Relaxed structures: Ia-3 Tm2O3(110) on P213 ZrOS(110)

2 cells of Tm2O3(110) on 3 of ZrOS(110), with [001] along [1-11]; the film is strained by −4.6% and −4.6% in the plane and +5.1% along its normal. The learned potential PET-MAD placed the film on the substrate, for up to three pairs of terminations. DFT then relaxed up to 6 Å on each side of the interface, with the rest of the substrate held and the rest of the film rigid, and the same atoms of each slab alone.

The interface (180 O, 60 S, 80 Tm and 60 Zr atoms), relaxed in r2SCAN+rVV10:
380
Lattice="5.708 8.0724 0 -11.416 8.0724 0 0 0 53.76" pbc="T T F"
S -6.292 6.307 7.126
S -0.584 6.307 7.126
S -6.292 14.38 7.126
S 0.274 2.587 7.62
S -5.434 10.659 7.62
S 0.274 10.659 7.62
O -3.362 5.165 7.898
O 2.346 5.165 7.898
O -3.362 13.237 7.898
Zr -6.689 8.592 8.145
Zr -0.981 8.592 8.145
Zr 4.727 8.592 8.145
O -2.495 1.991 8.438
O -8.203 10.063 8.438
O -2.495 10.063 8.438
Zr -1.858 4.045 8.457
Zr -7.566 12.117 8.457
Zr -1.858 12.117 8.457
Zr -4.638 5.971 9.169
Zr 1.07 5.971 9.169
O -10.777 8.054 9.167
O -5.069 8.054 9.167
O 0.639 8.054 9.167
Zr -4.638 14.044 9.169
O -6.249 4.804 9.835
O -0.541 4.804 9.835
O -6.249 12.876 9.835
S -8.102 7.425 9.924
S -2.394 7.425 9.924
S 3.314 7.425 9.924
Zr -9.594 9.584 9.872
Zr -3.886 9.584 9.872
Zr 1.822 9.583 9.872
S -3.322 4.021 10.567
S 2.386 4.021 10.567
S -3.322 12.093 10.567
S -0.498 2.026 11.174
S -6.206 10.098 11.174
S -0.498 10.098 11.174
Zr -1.004 4.633 11.881
S -5.229 6.715 11.884
S 0.479 6.715 11.884
O -9.108 9.341 11.888
O -3.4 9.341 11.888
O 2.308 9.341 11.888
Zr -6.712 12.706 11.881
Zr -1.004 12.706 11.881
S -5.229 14.788 11.884
Zr -7.54 8.072 12.457
Zr -1.832 8.072 12.457
Zr 3.876 8.072 12.457
O -8.022 6.054 12.648
O -2.314 6.054 12.648
O 3.394 6.054 12.648
O -5.168 4.036 13.139
O 0.54 4.036 13.139
O -5.168 12.108 13.139
Zr 1.022 2.018 13.33
Zr -4.686 10.09 13.33
Zr 1.022 10.09 13.33
O -0.54 0.764 13.903
S -2.381 3.367 13.903
Zr -3.876 5.482 13.903
Zr 1.832 5.482 13.903
O -6.248 8.836 13.903
O -0.54 8.836 13.903
S -8.089 11.44 13.903
S -2.381 11.44 13.903
Zr -3.876 13.554 13.903
S -9.035 8.072 14.571
S -3.327 8.072 14.571
S 2.381 8.072 14.571
S -6.181 6.054 15.252
S -0.473 6.054 15.252
S -6.181 14.127 15.252
S 0.473 2.687 15.921
O -3.394 5.29 15.921
O 2.314 5.29 15.921
Zr -6.73 8.645 15.921
Zr -1.022 8.645 15.921
Zr 4.686 8.645 15.921
S -5.235 10.759 15.921
S 0.473 10.759 15.921
O -3.394 13.363 15.921
Zr -1.832 4.036 16.493
Zr -7.54 12.108 16.493
Zr -1.832 12.108 16.493
O -2.314 2.018 16.685
O -8.022 10.09 16.685
O -2.314 10.09 16.685
O -10.876 8.072 17.175
O -5.168 8.072 17.175
O 0.54 8.072 17.175
Zr -4.686 6.054 17.367
Zr 1.022 6.054 17.367
Zr -4.686 14.127 17.367
O -6.248 4.8 17.939
O -0.54 4.8 17.939
S -8.089 7.404 17.939
S -2.381 7.404 17.939
S 3.327 7.404 17.939
Zr -9.584 9.518 17.939
Zr -3.876 9.518 17.939
Zr 1.832 9.518 17.939
O -6.248 12.872 17.939
S -3.327 4.036 18.608
S 2.381 4.036 18.608
S -3.327 12.108 18.608
S -0.473 2.018 19.288
S -6.181 10.09 19.288
S -0.473 10.09 19.288
Zr -1.022 4.609 19.957
S -5.235 6.723 19.957
S 0.473 6.723 19.957
O -9.102 9.327 19.957
O -3.394 9.327 19.957
O 2.314 9.327 19.957
Zr -6.73 12.681 19.957
Zr -1.022 12.681 19.957
S -5.235 14.795 19.957
Zr -7.54 8.072 20.529
Zr -1.832 8.072 20.529
Zr 3.876 8.072 20.529
O -8.022 6.054 20.721
O -2.314 6.054 20.721
O 3.394 6.054 20.721
O -5.168 4.036 21.211
O 0.54 4.036 21.211
O -5.168 12.108 21.211
Zr 1.029 2.039 21.419
Zr -4.722 10.067 21.421
Zr 1.032 10.1 21.372
Zr -3.892 13.55 21.922
O -0.548 0.817 21.958
S -2.373 3.377 21.98
Zr -3.864 5.463 21.967
Zr 1.855 5.461 21.996
O -6.286 8.836 22.006
O -0.535 8.831 21.951
S -8.081 11.434 22.032
S -2.38 11.408 21.978
S -9.053 8.102 22.667
S -3.347 8.072 22.678
S 2.378 8.106 22.69
S -6.226 14.181 23.202
S -6.191 6.065 23.294
S -0.442 6.086 23.296
Zr -1.053 8.645 23.938
S 0.429 10.801 23.887
O -3.396 13.335 23.87
Zr -0.988 0.731 23.975
S 0.49 2.794 24.001
O -3.393 5.272 23.971
S -5.249 10.678 24.019
O 2.342 5.299 24.06
Zr -6.881 8.688 24.112
Zr -1.844 12.146 24.607
Zr -1.684 4.182 24.656
Zr -7.543 12.056 24.67
O -2.232 2.185 24.83
O -2.185 10.067 24.902
O -7.918 10.111 25.117
O -10.936 8.151 25.182
Zr -4.72 14.158 25.225
Zr -4.783 5.966 25.334
O 0.405 8.124 25.304
Zr 1.076 6.135 25.392
O -5.312 8.056 25.559
Zr 1.696 9.723 25.786
S -8.005 7.142 25.946
O -6.336 13.08 25.886
O -6.189 4.641 26.044
S -2.422 7.318 25.97
Zr -3.835 9.437 26.029
O -0.406 4.978 26.14
S 3.158 7.709 26.249
S -3.674 12.003 26.378
S -3.345 4.147 26.659
Zr -9.859 8.691 26.92
S 2.419 4.555 27.072
O -4.877 14.998 27.312
O 0.927 9.798 27.636
Tm -6.706 14.004 27.893
O -4.036 8.965 28.014
O 0.748 2.101 28.115
Tm 0.065 11.807 28.141
Tm -3.231 6.725 28.393
Tm -6.259 8.364 28.399
Tm -0.188 4.425 28.461
O -5.301 6.255 28.522
O -8.453 8.62 28.464
O -1.863 11.286 28.623
Tm 2.393 8.593 28.84
Tm -3.333 12.896 28.77
O -6.504 10.379 28.906
Tm -8.563 10.791 28.976
O -5.381 12.978 29.003
O -2.04 5.169 29.057
O -2.104 2.036 29.326
O 3.759 7.106 29.337
O 0.707 6.054 29.571
Tm -2.78 9.835 29.978
Tm -0.153 1.454 30.153
O -4.903 4.043 30.178
O -7.987 5.901 30.222
O -2.518 7.629 30.183
O -7.978 12.239 30.436
O -5.027 15.645 30.4
O -0.376 3.609 30.512
Tm -2.787 3.709 30.477
Tm -0.308 7.743 30.53
Tm -5.875 11.68 30.535
Tm -8.691 7.913 30.62
O -6.371 8.074 30.584
O -3.709 11.621 30.553
Tm -5.902 5.911 30.741
Tm 2.594 6.06 30.785
O -0.872 9.742 30.849
O -9.409 9.948 30.785
O 1.749 8.213 30.868
Tm -3.143 12.981 32.136
Tm -0.299 4.871 32.18
O -2.465 5.031 32.236
O -3.62 9.246 32.246
O -0.764 1.159 32.27
O -3.57 2.627 32.258
O -6.581 10.584 32.31
Tm 0.031 10.981 32.321
O -5.356 13.056 32.279
Tm -2.835 7.183 32.374
Tm -8.625 11.106 32.416
Tm -5.644 15.176 32.373
O 1.75 4.909 32.543
O -4.869 6.659 32.531
O -0.585 7.024 32.478
O -1.03 12.83 32.453
O 3.675 6.726 32.555
O -9.082 7.023 32.597
Tm -5.696 8.718 32.665
Tm 2.847 8.752 32.709
Tm -2.833 3.782 34.012
O -9.427 9.844 33.987
O -0.865 9.844 33.987
Tm -5.687 11.854 34.012
O -0.572 3.942 34.072
O -3.426 12.014 34.072
Tm -0.165 1.766 34.31
Tm -5.873 5.801 34.31
Tm 2.689 5.801 34.31
O -6.827 7.734 34.268
O 1.735 7.734 34.268
Tm -3.019 9.839 34.31
O -4.917 3.87 34.355
O -7.771 11.942 34.355
O -2.612 7.662 34.548
O -5.466 15.734 34.548
O -2.318 1.76 34.632
Tm -8.912 7.824 34.609
Tm -0.35 7.824 34.609
O -5.172 9.833 34.632
Tm -8.861 10.941 35.936
Tm -0.299 10.941 35.936
O -2.652 4.559 36.095
O -6.887 4.914 36.089
O 1.675 4.914 36.089
O -4.956 6.769 36.086
O 3.606 6.769 36.086
O -5.506 12.631 36.095
Tm -0.408 4.449 36.236
Tm -6.016 8.625 36.237
Tm 2.546 8.625 36.237
Tm -3.262 12.521 36.236
O 0.443 2.368 36.377
O -9.226 6.569 36.383
O -0.663 6.569 36.383
O -8.12 9.008 36.386
O 0.442 9.008 36.386
O -2.411 10.441 36.377
Tm -2.885 6.718 36.534
Tm -5.739 14.79 36.534
O -2.306 1.752 37.84
O -5.16 9.825 37.84
Tm -5.809 5.628 37.862
Tm 2.753 5.628 37.862
O -8.061 11.515 37.923
O 0.501 11.515 37.923
O -10.864 8.077 38.118
O -2.302 8.077 38.118
Tm -3.02 3.785 38.162
O -6.584 7.564 38.208
O 1.978 7.564 38.208
Tm -8.724 7.82 38.163
Tm -0.162 7.82 38.163
Tm -5.874 11.857 38.162
O -0.83 4.126 38.399
O -3.684 12.198 38.399
Tm -0.23 1.94 38.46
O -3.732 5.817 38.484
Tm -3.084 10.013 38.46
O -6.586 13.889 38.484
Tm -6.005 8.925 39.79
Tm 2.557 8.924 39.79
O -6.482 5.2 39.946
O 2.08 5.2 39.946
O -9.332 6.633 39.938
O -0.77 6.633 39.938
O -8.227 9.072 39.941
O 0.335 9.072 39.941
Tm -2.873 7.016 40.087
Tm -8.482 11.192 40.087
Tm 0.08 11.192 40.087
Tm -5.727 15.089 40.087
O -1.081 0.8 40.237
O 0.849 2.653 40.235
O -3.384 3.01 40.229
O -3.935 8.872 40.237
O -2.005 10.726 40.235
O -6.238 11.082 40.229
Tm -0.031 4.697 40.387
Tm -2.885 12.77 40.387
O -3.728 5.787 41.738
O -6.582 13.859 41.738
Tm -8.53 7.84 41.798
Tm 0.032 7.84 41.798
O -6.283 8.031 41.877
O 2.279 8.031 41.877
O -1.113 3.689 42.025
O -3.967 11.761 42.025
Tm -0.125 1.786 42.081
Tm -5.885 5.791 42.074
Tm 2.677 5.791 42.074
O -10.628 7.902 42.104
O -2.066 7.902 42.104
Tm -2.979 9.858 42.081
Tm -3.228 3.758 42.37
O -8.042 5.798 42.409
O 0.52 5.798 42.409
O -8.349 11.646 42.35
O 0.213 11.646 42.35
Tm -6.082 11.83 42.37
Tm -3.162 6.938 43.724
Tm -6.016 15.011 43.724
O -1.178 0.895 43.867
O -4.032 8.968 43.867
O 0.757 2.7 43.978
O -8.394 8.56 43.993
O 0.168 8.56 43.993
O -2.097 10.773 43.978
Tm -0.248 4.581 44.093
O -2.357 4.992 44.114
Tm -6.14 8.549 44.112
Tm 2.422 8.549 44.112
Tm -3.102 12.653 44.093
O -5.211 13.064 44.114
O -5.309 6.38 44.187
O 3.253 6.38 44.187
O -3.552 2.635 44.309
O -6.406 10.708 44.309
Tm -8.608 10.786 44.637
Tm -0.046 10.786 44.637
Tm -0.123 1.545 45.741
O -7.957 5.745 45.709
O 0.605 5.745 45.709
Tm -2.977 9.617 45.741
O -2.468 7.349 45.801
O -5.322 15.421 45.801
Tm -2.955 4.023 45.893
Tm -5.809 12.095 45.893
Tm -8.821 7.77 46.012
Tm -0.259 7.77 46.012
O -1.029 3.376 46.197
Tm -5.977 6.054 46.223
Tm 2.585 6.053 46.223
O -3.883 11.449 46.197
O -5.054 4.135 46.258
O -6.538 8.136 46.258
O 2.024 8.136 46.258
O -9.51 9.751 46.342
O -0.948 9.751 46.342
O -7.908 12.207 46.258

The strained slab of Ia-3 Tm2O3(110) alone (120 O and 80 Tm atoms), relaxed in r2SCAN+rVV10:
200
Lattice="5.708 8.0724 0 -11.416 8.0724 0 0 0 32" pbc="T T F"
O -1.161 0.853 7.205
O 0.855 2.968 7.163
Tm -3.3 6.943 7.209
O -4.015 8.925 7.205
O -1.999 11.041 7.163
Tm -6.154 15.015 7.209
O -8.319 8.545 7.258
O 0.243 8.545 7.258
O -2.296 5.102 7.356
Tm -6.134 8.55 7.438
Tm 2.428 8.55 7.438
O -5.15 13.174 7.356
Tm -0.283 4.642 7.492
Tm -3.137 12.715 7.492
O -3.576 2.527 7.609
O -5.264 6.487 7.561
O 3.298 6.487 7.561
O -6.43 10.6 7.609
Tm -8.568 10.681 7.7
Tm -0.006 10.681 7.7
Tm -0.081 1.679 8.843
Tm -2.935 9.751 8.843
O -8.04 5.849 8.965
O 0.522 5.849 8.965
O -2.401 7.543 9.027
O -5.255 15.615 9.027
Tm -3.055 3.878 9.135
Tm -5.909 11.95 9.135
O -5.186 4.097 9.21
O -8.04 12.17 9.21
O -0.891 3.606 9.251
Tm -8.751 7.864 9.259
Tm -0.189 7.864 9.259
O -3.745 11.678 9.251
O -6.564 8.183 9.516
O 1.998 8.183 9.516
O -9.421 9.891 9.547
O -0.859 9.891 9.547
Tm -5.977 6.01 9.578
Tm 2.585 6.01 9.578
Tm -0.344 4.961 10.899
Tm -3.198 13.033 10.899
O -0.758 1.229 10.996
O -3.619 2.667 10.983
O -2.533 5.099 11.012
O -3.612 9.301 10.996
O -6.473 10.739 10.983
O -5.386 13.172 11.012
Tm -2.813 7.213 11.175
Tm -8.569 11.118 11.163
Tm -0.007 11.118 11.163
Tm -5.667 15.285 11.175
O -6.829 4.87 11.331
O 1.734 4.87 11.331
O -4.887 6.76 11.317
O 3.675 6.76 11.317
O -9.145 7.09 11.319
O -0.583 7.09 11.319
Tm -5.717 8.818 11.452
Tm 2.845 8.818 11.452
Tm -2.849 3.851 12.776
O -0.588 4.011 12.837
O -9.443 9.912 12.752
O -0.881 9.912 12.752
Tm -5.703 11.923 12.776
O -3.442 12.083 12.837
O -6.843 7.803 13.032
O 1.719 7.803 13.032
Tm -0.181 1.835 13.074
O -4.934 3.939 13.119
Tm -5.89 5.87 13.075
Tm 2.673 5.87 13.075
Tm -3.035 9.908 13.074
O -7.788 12.011 13.119
O -2.628 7.731 13.312
O -5.482 15.803 13.312
O -2.334 1.829 13.396
Tm -8.928 7.893 13.373
Tm -0.366 7.893 13.373
O -5.188 9.902 13.396
Tm -8.877 11.01 14.701
Tm -0.315 11.01 14.701
O -2.668 4.628 14.86
O -6.903 4.983 14.853
O 1.659 4.983 14.853
O -4.972 6.838 14.851
O 3.59 6.838 14.851
O -5.522 12.7 14.86
Tm -0.424 4.518 15
Tm -6.032 8.694 15.001
Tm 2.53 8.694 15.001
Tm -3.278 12.59 15
O 0.427 2.437 15.142
O -9.242 6.638 15.147
O -0.68 6.638 15.147
O -2.427 10.51 15.142
O -8.136 9.077 15.151
O 0.426 9.077 15.151
Tm -2.901 6.787 15.299
Tm -5.755 14.859 15.299
O -2.322 1.821 16.604
Tm -5.825 5.697 16.627
Tm 2.737 5.697 16.627
O -5.176 9.894 16.604
O -8.077 11.584 16.688
O 0.485 11.584 16.688
Tm -3.036 3.854 16.926
Tm -8.74 7.889 16.927
Tm -0.178 7.889 16.927
O -10.881 8.146 16.882
O -2.319 8.146 16.882
Tm -5.89 11.926 16.926
O -6.6 7.633 16.972
O 1.962 7.633 16.972
Tm -0.246 2.009 17.224
O -0.846 4.195 17.163
O -3.748 5.886 17.248
Tm -3.1 10.082 17.224
O -3.7 12.267 17.163
O -6.602 13.958 17.248
Tm -6.021 8.993 18.554
Tm 2.541 8.993 18.554
O -6.498 5.269 18.71
O 2.064 5.269 18.71
O -9.348 6.702 18.702
O -0.786 6.702 18.702
O -8.243 9.141 18.706
O 0.319 9.141 18.706
Tm -2.889 7.085 18.851
Tm -8.499 11.261 18.851
Tm 0.063 11.261 18.851
Tm -5.744 15.158 18.851
O -1.098 0.869 19.002
O 0.833 2.722 19
O -3.4 3.079 18.994
O -3.952 8.941 19.002
O -2.021 10.794 19
O -6.254 11.151 18.994
Tm -0.047 4.766 19.151
Tm -2.901 12.839 19.151
O -3.744 5.856 20.503
O -6.598 13.928 20.503
Tm -8.546 7.909 20.562
Tm 0.016 7.909 20.562
O -6.299 8.1 20.642
O 2.263 8.1 20.642
Tm -0.142 1.855 20.845
O -1.13 3.758 20.789
Tm -5.901 5.86 20.838
Tm 2.661 5.86 20.838
Tm -2.995 9.927 20.845
O -3.984 11.83 20.789
O -10.644 7.971 20.869
O -2.082 7.971 20.869
Tm -3.244 3.827 21.134
O -8.365 11.715 21.115
O 0.197 11.715 21.115
Tm -6.098 11.899 21.134
O -8.059 5.867 21.174
O 0.504 5.867 21.174
Tm -3.179 7.007 22.489
Tm -6.032 15.079 22.489
O -1.194 0.964 22.631
O -4.048 9.037 22.631
O 0.741 2.769 22.742
O -2.113 10.842 22.742
O -8.41 8.629 22.757
O 0.152 8.629 22.757
Tm -0.265 4.65 22.858
O -2.373 5.061 22.879
Tm -6.156 8.617 22.876
Tm 2.406 8.617 22.876
Tm -3.119 12.722 22.858
O -5.227 13.133 22.879
O -5.325 6.449 22.952
O 3.237 6.449 22.952
O -3.568 2.705 23.073
O -6.422 10.777 23.073
Tm -8.625 10.855 23.401
Tm -0.063 10.855 23.401
Tm -0.139 1.614 24.505
O -7.973 5.814 24.474
O 0.589 5.814 24.474
Tm -2.993 9.686 24.505
O -2.484 7.418 24.565
O -5.338 15.49 24.565
Tm -2.972 4.091 24.658
Tm -5.826 12.164 24.658
Tm -8.838 7.839 24.776
Tm -0.276 7.839 24.776
O -1.045 3.446 24.962
O -5.07 4.204 25.023
Tm -5.993 6.123 24.987
Tm 2.569 6.122 24.987
O -6.554 8.205 25.022
O 2.008 8.205 25.022
O -3.899 11.518 24.962
O -7.924 12.277 25.023
O -9.526 9.82 25.107
O -0.964 9.82 25.107

The interface (180 O, 60 S, 80 Tm and 60 Zr atoms), relaxed in r2SCAN+rVV10:
380
Lattice="5.708 8.0724 0 -11.416 8.0724 0 0 0 53.76" pbc="T T F"
S -6.292 6.307 7.226
S -0.584 6.307 7.226
S -6.292 14.38 7.226
S 0.274 2.587 7.719
S -5.434 10.659 7.719
S 0.274 10.659 7.719
O -3.362 5.165 7.997
O 2.346 5.165 7.997
O -3.362 13.237 7.997
Zr -6.689 8.592 8.245
Zr -0.981 8.592 8.245
Zr 4.727 8.592 8.245
O -2.495 1.991 8.538
O -8.203 10.063 8.538
O -2.495 10.063 8.538
Zr -1.858 4.045 8.557
Zr -7.566 12.117 8.557
Zr -1.858 12.117 8.557
Zr -4.638 5.971 9.269
Zr 1.07 5.971 9.269
O -10.777 8.054 9.267
O -5.069 8.054 9.267
O 0.639 8.054 9.267
Zr -4.638 14.044 9.269
O -6.249 4.804 9.934
O -0.541 4.804 9.934
O -6.249 12.876 9.934
S -8.102 7.425 10.023
S -2.394 7.425 10.023
S 3.314 7.425 10.023
Zr -9.594 9.584 9.972
Zr -3.886 9.584 9.972
Zr 1.822 9.583 9.972
S -3.322 4.021 10.666
S 2.386 4.021 10.666
S -3.322 12.093 10.666
S -0.498 2.026 11.274
S -6.206 10.098 11.274
S -0.498 10.098 11.274
Zr -1.004 4.633 11.98
S -5.229 6.715 11.983
S 0.479 6.715 11.983
O -9.108 9.341 11.988
O -3.4 9.341 11.988
O 2.308 9.341 11.988
Zr -6.712 12.706 11.98
Zr -1.004 12.706 11.98
S -5.229 14.788 11.983
Zr -7.54 8.072 12.556
Zr -1.832 8.072 12.556
Zr 3.876 8.072 12.556
O -8.022 6.054 12.748
O -2.314 6.054 12.748
O 3.394 6.054 12.748
O -5.168 4.036 13.239
O 0.54 4.036 13.239
O -5.168 12.108 13.239
Zr 1.022 2.018 13.43
Zr -4.686 10.09 13.43
Zr 1.022 10.09 13.43
O -0.54 0.764 14.002
S -2.381 3.367 14.002
Zr -3.876 5.482 14.002
Zr 1.832 5.482 14.002
O -6.248 8.836 14.002
O -0.54 8.836 14.002
S -8.089 11.44 14.002
S -2.381 11.44 14.002
Zr -3.876 13.554 14.002
S -9.035 8.072 14.671
S -3.327 8.072 14.671
S 2.381 8.072 14.671
S -6.181 6.054 15.352
S -0.473 6.054 15.352
S -6.181 14.127 15.352
S 0.473 2.687 16.02
O -3.394 5.29 16.02
O 2.314 5.29 16.02
Zr -6.73 8.645 16.02
Zr -1.022 8.645 16.02
Zr 4.686 8.645 16.02
S -5.235 10.759 16.02
S 0.473 10.759 16.02
O -3.394 13.363 16.02
Zr -1.832 4.036 16.593
Zr -7.54 12.108 16.593
Zr -1.832 12.108 16.593
O -2.314 2.018 16.784
O -8.022 10.09 16.784
O -2.314 10.09 16.784
O -10.876 8.072 17.275
O -5.168 8.072 17.275
O 0.54 8.072 17.275
Zr -4.686 6.054 17.466
Zr 1.022 6.054 17.466
Zr -4.686 14.127 17.466
O -6.248 4.8 18.038
O -0.54 4.8 18.038
S -8.089 7.404 18.038
S -2.381 7.404 18.038
S 3.327 7.404 18.038
Zr -9.584 9.518 18.038
Zr -3.876 9.518 18.038
Zr 1.832 9.518 18.038
O -6.248 12.872 18.038
S -3.327 4.036 18.707
S 2.381 4.036 18.707
S -3.327 12.108 18.707
S -0.473 2.018 19.388
S -6.181 10.09 19.388
S -0.473 10.09 19.388
Zr -1.022 4.609 20.056
S -5.235 6.723 20.056
S 0.473 6.723 20.056
O -9.102 9.327 20.056
O -3.394 9.327 20.056
O 2.314 9.327 20.056
Zr -6.73 12.681 20.056
Zr -1.022 12.681 20.056
S -5.235 14.795 20.056
Zr -7.54 8.072 20.629
Zr -1.832 8.072 20.629
Zr 3.876 8.072 20.629
O -8.022 6.054 20.82
O -2.314 6.054 20.82
O 3.394 6.054 20.82
O -5.168 4.036 21.311
O 0.54 4.036 21.311
O -5.168 12.108 21.311
Zr 1.015 2.025 21.497
Zr -4.657 10.116 21.506
Zr 0.995 10.064 21.524
Zr -3.876 5.461 21.99
O -6.237 8.887 22.029
O -0.552 0.773 22.081
S -2.381 3.327 22.071
Zr 1.84 5.469 22.054
O -0.586 8.863 22.123
S -8.061 11.448 22.072
S -2.387 11.436 22.145
Zr -3.866 13.546 22.127
S -9.061 8.116 22.762
S -3.327 8.107 22.809
S 2.353 8.075 22.75
S -6.24 6.088 23.205
S -0.524 6.123 23.386
S -6.138 14.176 23.456
O 2.241 5.192 24.022
O -3.325 5.287 23.952
Zr -6.766 8.745 24.008
S 0.43 2.714 24.086
Zr 4.615 8.669 24.107
S 0.429 10.724 24.134
Zr -1.074 8.736 24.236
S -5.158 10.777 24.198
O -3.422 13.393 24.154
Zr -1.841 4.028 24.715
Zr -1.796 12.185 24.768
Zr -7.434 12.31 24.788
O -7.896 10.279 24.869
O -2.276 1.988 25.06
Zr -4.717 6.082 25.177
O -5.37 8.076 25.305
O -2.279 10.081 25.347
Zr 0.917 6.014 25.404
O -11.001 8.175 25.494
O 0.365 8.047 25.623
Zr -4.669 14.265 25.643
S 3.247 7.165 25.847
O -6.137 5.017 25.937
Zr -9.489 9.55 25.892
S -8.07 7.53 25.983
O -0.681 4.946 26.138
O -6.04 12.832 26.215
Zr -4.225 9.403 26.374
Zr 1.831 9.509 26.403
S -3.567 4.051 26.599
S -2.866 7.354 26.566
S 2.199 4.112 26.754
S -2.903 12.755 26.935
O 0.173 9.946 27.767
O -9.249 9.392 27.883
O -5.426 8.55 27.972
O 2.69 8.846 28.074
O -5.297 14.678 28.092
Tm -1.671 4.947 28.242
O -3.943 10.506 28.17
Tm -5.051 12.551 28.335
Tm 3.719 6.449 28.378
Tm -1.714 10.696 28.418
Tm -4.784 6.492 28.534
O -1.075 2.916 28.562
O -1.041 6.997 28.587
Tm -7.506 8.289 28.664
Tm 0.95 2.779 28.776
O -6.754 6.33 28.969
Tm 0.693 8.203 29.023
O -7.005 12.595 29.027
O 1.747 6.354 29.066
O -3.582 4.977 29.362
Tm -1.801 1.439 29.976
Tm -4.53 9.461 30.032
O -2.296 9.405 30.122
O -1.089 11.785 30.143
Tm -4.944 15.314 30.195
O 0.448 1.317 30.28
O -6.686 9.579 30.339
O -4.143 13.101 30.27
O -1.106 5.08 30.446
Tm -2.042 7.166 30.447
O 4.274 7.362 30.378
Tm -4.686 3.479 30.489
O 1.721 3.734 30.451
O -4.286 7.42 30.486
O -8.565 7.656 30.539
O 1.829 9.605 30.521
Tm -7.635 11.458 30.638
Tm -7.722 5.627 30.7
Tm 0.903 5.681 30.89
O -0.077 7.687 30.983
Tm -1.972 10.571 32.015
O -1.449 2.317 32.102
Tm 0.811 2.492 32.103
O -3.954 4.544 32.139
O -4.255 10.411 32.063
O -6.782 12.622 32.129
O -6.568 6.631 32.275
Tm -7.533 8.541 32.324
Tm -1.795 4.536 32.398
O 2.067 6.701 32.382
Tm 1.114 8.642 32.414
O 0.092 10.569 32.403
Tm -4.632 12.641 32.38
O -8.481 10.453 32.461
O -5.056 14.824 32.517
Tm 4.133 6.594 32.632
O -2.277 6.691 32.635
Tm -4.478 6.557 32.671
O -2.485 12.576 32.66
O 0.349 4.489 32.787
Tm -4.512 3.44 33.992
Tm -7.366 11.512 33.992
O 0.697 1.749 34.148
O -8.418 7.611 34.14
O 0.144 7.611 34.14
O -6.487 9.466 34.143
O 2.075 9.466 34.143
O -2.157 9.821 34.148
Tm -1.548 1.86 34.289
Tm -7.355 5.756 34.289
Tm 1.207 5.756 34.289
Tm -4.402 9.932 34.289
O -2.4 3.939 34.431
O -5.252 5.373 34.44
O 3.311 5.373 34.44
O -4.148 7.811 34.437
O 4.415 7.811 34.437
O -5.254 12.012 34.431
Tm -10.489 7.663 34.589
Tm -1.927 7.662 34.589
O 0.349 4.556 35.892
Tm -7.564 8.752 35.917
Tm 0.998 8.752 35.917
O -2.505 12.628 35.892
O -8.167 10.937 35.978
O 0.395 10.937 35.978
Tm 1.062 2.523 36.215
O -2.506 6.304 36.173
Tm -4.647 6.559 36.216
Tm 3.916 6.559 36.216
Tm -1.792 10.596 36.215
O -5.36 14.376 36.173
O -6.787 6.816 36.26
O 1.776 6.816 36.26
O -1.126 2.181 36.453
Tm -1.727 4.368 36.514
O -9.642 8.564 36.537
O -1.08 8.564 36.537
O -3.98 10.254 36.453
Tm -4.581 12.441 36.514
Tm -7.368 5.455 37.842
Tm 1.194 5.455 37.842
O -5.145 5.308 37.994
O 3.417 5.308 37.994
O -4.04 7.746 37.992
O 4.522 7.746 37.992
O -6.892 9.181 38.001
O 1.67 9.181 38.001
Tm -1.937 7.365 38.142
Tm -7.744 11.26 38.141
Tm 0.818 11.26 38.141
Tm -4.791 15.438 38.142
O 1.427 3.297 38.283
O -2.805 3.654 38.288
O -0.875 5.51 38.292
O -1.427 11.37 38.283
O -5.66 11.726 38.288
O -3.729 13.582 38.292
Tm -1.925 1.61 38.44
Tm -4.779 9.682 38.44
O -9.653 8.573 39.745
O -1.091 8.573 39.745
O -7.093 6.401 39.829
O 1.47 6.401 39.829
Tm -4.832 6.561 39.767
Tm 3.73 6.561 39.767
O -0.838 2.611 40.023
O -3.692 10.684 40.023
Tm -1.794 4.544 40.068
O -2.748 6.476 40.113
Tm -7.499 8.577 40.067
Tm 1.063 8.577 40.067
Tm -4.647 12.616 40.068
O -5.602 14.549 40.113
O -7.907 10.755 40.304
O 0.655 10.755 40.304
Tm 1.248 2.52 40.365
O -5.346 8.583 40.389
O 3.216 8.583 40.389
Tm -1.606 10.593 40.365
Tm -10.205 7.487 41.772
Tm -1.643 7.487 41.772
O -2.696 3.546 41.893
O -0.786 5.434 41.88
O -5.005 5.789 41.913
O 3.557 5.789 41.913
O -5.55 11.618 41.893
O -3.64 13.507 41.88
Tm -7.254 5.9 42.05
Tm 1.308 5.9 42.05
Tm -1.655 1.677 42.079
Tm -4.509 9.749 42.079
O 0.459 1.349 42.24
O 1.57 3.752 42.222
O -8.07 8.008 42.231
O 0.492 8.008 42.231
O -2.395 9.421 42.24
O -1.285 11.825 42.222
Tm -4.789 3.592 42.342
Tm -7.643 11.665 42.342
Tm -1.814 4.694 43.701
Tm -4.668 12.766 43.701
O -2.408 6.89 43.823
O -5.381 8.565 43.769
O 3.181 8.565 43.769
O -5.262 14.962 43.823
Tm -4.652 6.528 44.035
Tm 3.91 6.528 44.035
O -1.096 2.732 44.094
O -8.181 10.356 44.062
O 0.381 10.356 44.062
O -3.95 10.804 44.094
Tm 1.061 2.52 44.163
Tm -1.793 10.593 44.163
O -3.901 4.507 44.29
O -6.926 6.132 44.285
O 1.636 6.132 44.285
O -6.755 12.579 44.29
Tm -7.466 8.384 44.504
Tm 1.096 8.384 44.504
Tm -1.637 1.287 45.682
Tm -4.491 9.359 45.682
O 0.523 1.184 45.76
O -1.211 5.072 45.847
O -2.331 9.257 45.76
O -4.065 13.144 45.847
Tm -4.684 3.369 45.892
Tm -7.538 11.441 45.892
O 1.827 3.701 46.044
Tm -2.056 7.175 46.003
O -1.027 11.773 46.044
Tm -4.91 15.247 46.003
O -4.286 7.15 46.111
O 4.276 7.15 46.111
Tm -7.762 5.547 46.222
Tm 0.8 5.547 46.222
O -8.477 7.548 46.241
O 0.086 7.548 46.241
O -6.504 9.691 46.25
O 2.058 9.691 46.25
